Relaxed structures: P-6m2 MoP(10-10) on Pca21 ZrO2(100)

5 cells of MoP(10-10) on 2 of ZrO2(100), with [1-21-6] along [011]; the film is strained by +0.8% and −0.5% in the plane and −0.2% along its normal. The learned potential PET-MAD placed the film on the substrate, for up to three pairs of terminations. DFT then relaxed up to 6 Å on each side of the interface, with the rest of the substrate held and the rest of the film rigid, and the same atoms of each slab alone.

The interface (25 Mo, 56 O, 25 P and 28 Zr atoms), relaxed in r2SCAN+rVV10:
134
Lattice="5.0641 5.0854 0 -5.0641 5.0854 0 0 0 44.8" pbc="T T F"
O 0.026 3.837 6.699
O 0.026 8.922 6.699
O -2.555 6.23 6.881
O 2.509 6.23 6.881
Zr 1.216 2.555 7.648
Zr 1.216 7.64 7.648
Zr -1.234 5.036 7.804
Zr 3.831 5.036 7.804
O -2.325 3.485 8.503
O 2.74 3.485 8.503
O 0.097 1.267 8.76
O 0.097 6.352 8.76
O 0.111 3.8 9.297
O 0.111 8.885 9.297
O -2.299 5.948 9.626
O 2.765 5.948 9.626
Zr -1.213 2.543 10.245
Zr -1.213 7.628 10.245
Zr -3.875 5.065 10.533
Zr 1.19 5.065 10.533
O -2.859 3.311 11.128
O 2.206 3.311 11.128
O -0.178 1.264 11.547
O -0.178 6.349 11.547
O -0.184 3.803 11.868
O -0.184 8.888 11.868
O -2.889 5.795 12.339
O 2.175 5.795 12.339
Zr 1.179 2.551 12.875
Zr 1.179 7.636 12.875
Zr -1.179 5.094 13.199
Zr 3.885 5.094 13.199
O -2.175 3.252 13.736
O 2.889 3.252 13.736
O 0.195 1.272 14.263
O 0.195 6.357 14.263
O 0.195 3.814 14.447
O 0.195 8.9 14.447
O -2.175 5.795 14.975
O 2.889 5.795 14.975
Zr -1.179 2.551 15.511
Zr -1.179 7.636 15.511
Zr -3.885 5.094 15.835
Zr 1.179 5.094 15.835
O -2.889 3.252 16.371
O 2.175 3.252 16.371
O -0.195 1.272 16.899
O -0.195 6.357 16.899
O -0.195 3.814 17.083
O -0.195 8.9 17.083
O -2.889 5.795 17.611
O 2.175 5.795 17.611
Zr 1.179 2.551 18.147
Zr 1.179 7.636 18.147
Zr -1.179 5.094 18.471
Zr 3.885 5.094 18.471
O -2.175 3.252 19.007
O 2.889 3.252 19.007
O 0.191 1.27 19.502
O 0.196 6.348 19.51
O 0.174 3.812 19.753
O 0.195 8.903 19.755
O -2.172 5.819 20.237
O 2.88 5.81 20.266
Zr -1.149 2.533 20.802
Zr -1.201 7.637 20.796
Zr -3.863 5.12 21.097
Zr 1.177 5.057 21.113
O 2.162 3.259 21.596
O -2.806 3.311 21.697
O -0.114 1.296 22.09
O -0.152 6.373 22.119
O -0.12 8.941 22.417
O -0.167 3.848 22.544
O -2.833 5.776 22.91
O 2.176 5.889 22.892
Zr 1.187 7.601 23.298
Zr 1.232 2.495 23.553
Zr 3.844 5.116 23.703
Zr -1.227 5.055 23.867
O 2.868 3.41 24.116
O -2.272 3.248 24.473
O -0.214 6.737 24.633
O -0.211 1.578 24.694
P 0.722 4.01 25.965
P -2.294 2.918 26.132
P -3.106 5.877 26.089
P 3.838 4.851 26.251
P -0.173 6.911 26.274
Mo -0.196 1.873 27.008
Mo 2.811 2.843 27.148
Mo -1.2 4.883 27.198
Mo 1.844 5.913 27.155
Mo 0.814 8.986 27.16
P 1.304 2.365 28.927
P 3.359 6.449 28.945
P -2.743 4.392 29.014
P 0.32 5.409 29.012
P -0.703 8.457 28.996
Mo 0.301 0.346 29.894
Mo -0.699 3.365 29.904
Mo 2.337 4.39 29.905
Mo -1.728 6.444 29.906
Mo 1.327 7.441 29.915
P -2.225 2.871 31.761
P 0.814 3.888 31.761
P 3.852 4.905 31.761
P -3.238 5.922 31.761
P -0.199 6.939 31.761
Mo -0.199 1.854 32.691
Mo 2.839 2.871 32.691
Mo -1.212 4.905 32.691
Mo 1.827 5.922 32.691
Mo 0.814 8.973 32.691
P 1.323 2.362 34.554
P -2.729 4.396 34.554
P 0.31 5.413 34.554
P 3.348 6.43 34.554
P -0.703 8.465 34.554
Mo 0.309 0.327 35.476
Mo -0.704 3.378 35.476
Mo 2.335 4.395 35.476
Mo -1.717 6.429 35.476
Mo 1.322 7.446 35.476
P -2.224 2.87 37.378
P 0.815 3.887 37.378
P 3.853 4.904 37.378
P -3.237 5.921 37.378
P -0.198 6.938 37.378
Mo -0.199 1.853 38.077
Mo 2.84 2.87 38.077
Mo -1.212 4.905 38.077
Mo 1.827 5.922 38.077
Mo 0.814 8.973 38.077

The strained slab of P-6m2 MoP(10-10) alone (25 Mo and 25 P atoms), relaxed in r2SCAN+rVV10:
50
Lattice="5.0641 5.0854 0 -5.0641 5.0854 0 0 0 25.6" pbc="T T F"
P -2.196 2.909 6.821
P 0.843 3.926 6.821
P 3.882 4.943 6.821
P -3.208 5.96 6.821
P -0.17 6.977 6.821
Mo -0.169 1.892 7.843
Mo 2.87 2.909 7.843
Mo -1.182 4.943 7.843
Mo 1.857 5.96 7.843
Mo 0.844 9.012 7.843
P 1.35 2.4 9.651
P -2.701 4.434 9.651
P 0.337 5.451 9.651
P 3.376 6.468 9.651
P -0.676 8.503 9.651
Mo 0.337 0.366 10.579
Mo -0.675 3.417 10.579
Mo 2.363 4.434 10.579
Mo -1.688 6.469 10.579
Mo 1.35 7.486 10.579
P -2.195 2.909 12.431
P 0.844 3.926 12.431
P 3.882 4.943 12.431
P -3.208 5.96 12.431
P -0.169 6.977 12.431
Mo -0.169 1.892 13.362
Mo 2.869 2.909 13.362
Mo -1.182 4.943 13.362
Mo 1.857 5.96 13.362
Mo 0.844 9.012 13.362
P 1.353 2.401 15.224
P -2.699 4.435 15.224
P 0.34 5.452 15.224
P 3.378 6.469 15.224
P -0.673 8.503 15.224
Mo 0.339 0.365 16.146
Mo -0.674 3.416 16.146
Mo 2.365 4.434 16.146
Mo -1.687 6.468 16.146
Mo 1.352 7.485 16.146
P -2.194 2.908 18.049
P 0.845 3.925 18.049
P 3.883 4.942 18.049
P -3.207 5.96 18.049
P -0.168 6.977 18.049
Mo -0.169 1.892 18.747
Mo 2.87 2.909 18.747
Mo -1.182 4.943 18.747
Mo 1.857 5.96 18.747
Mo 0.844 9.011 18.747
